Relaxed structures: Fm-3m PtIn2(110) on Fm-3m Cu(110)

1 cell of PtIn2(110) on 3 of Cu(110), with [1-10] along [1-1-2]; the film is strained by −3.2% and −3.2% in the plane and +3.6% along its normal. The learned potential PET-MAD placed the film on the substrate, for up to three pairs of terminations. DFT then relaxed up to 6 Å on each side of the interface, with the rest of the substrate held and the rest of the film rigid, and the same atoms of each slab alone.

The interface (30 Cu, 12 In and 6 Pt atoms), relaxed in r2SCAN+rVV10:
48
Lattice="2.5239 3.5694 0 -5.0479 3.5694 0 0 0 38.4" pbc="T T F"
Cu -1.258 1.783 6.846
Cu -3.782 5.352 6.846
Cu -1.258 5.352 6.846
Cu -5.044 3.568 7.981
Cu -2.52 3.568 7.981
Cu 0.004 3.568 7.981
Cu -1.257 1.785 9.278
Cu -3.781 5.354 9.278
Cu -1.257 5.354 9.278
Cu -5.046 3.569 10.513
Cu -2.523 3.569 10.513
Cu 0.001 3.569 10.513
Cu -1.262 1.785 11.752
Cu 1.262 1.785 11.752
Cu -1.262 5.354 11.752
Cu -0.001 0.001 12.999
Cu -2.522 3.568 13.007
Cu -0.001 3.57 13.014
Cu -1.265 1.78 14.267
Cu 1.259 1.783 14.259
Cu -1.258 5.358 14.262
Cu -2.516 3.583 15.505
Cu -0.008 3.564 15.522
Cu -2.53 7.129 15.49
Cu -1.283 1.78 16.797
Cu 1.241 1.778 16.774
Cu -1.225 5.373 16.787
Cu 2.497 3.552 17.928
Cu -0.036 3.51 18.015
Cu -2.475 3.652 17.971
Pt -3.821 5.192 19.63
In -1.187 5.744 19.718
In 1.292 4.31 20.11
In -2.733 4.35 22.089
In -0.058 2.5 22.221
Pt -0.135 5.213 22.223
In 1.099 4.337 24.526
Pt -3.898 5.19 24.53
In -1.338 6.053 24.509
In -0.077 2.484 26.86
In -2.681 4.325 26.86
Pt -0.117 5.189 26.861
In 1.117 4.315 29.18
Pt -3.901 5.185 29.194
In -1.345 6.056 29.184
Pt -0.115 5.183 31.421
In -0.076 2.478 31.628
In -2.676 4.317 31.63

The strained slab of Fm-3m PtIn2(110) alone (12 In and 6 Pt atoms), relaxed in r2SCAN+rVV10:
18
Lattice="2.5239 3.5694 0 -5.0479 3.5694 0 0 0 25.6" pbc="T T F"
In 1.113 4.322 6.841
In -1.323 6.045 6.839
Pt -3.892 5.183 7.053
In -0.07 2.482 9.301
In -2.668 4.319 9.304
Pt -0.107 5.185 9.257
In 1.101 4.332 11.621
Pt -3.895 5.188 11.612
In -1.319 6.043 11.619
In -0.071 2.484 13.961
In -2.675 4.325 13.961
Pt -0.111 5.189 13.962
In 1.122 4.314 16.281
Pt -3.895 5.185 16.295
In -1.34 6.056 16.286
Pt -0.109 5.183 18.522
In -0.07 2.478 18.73
In -2.67 4.317 18.732
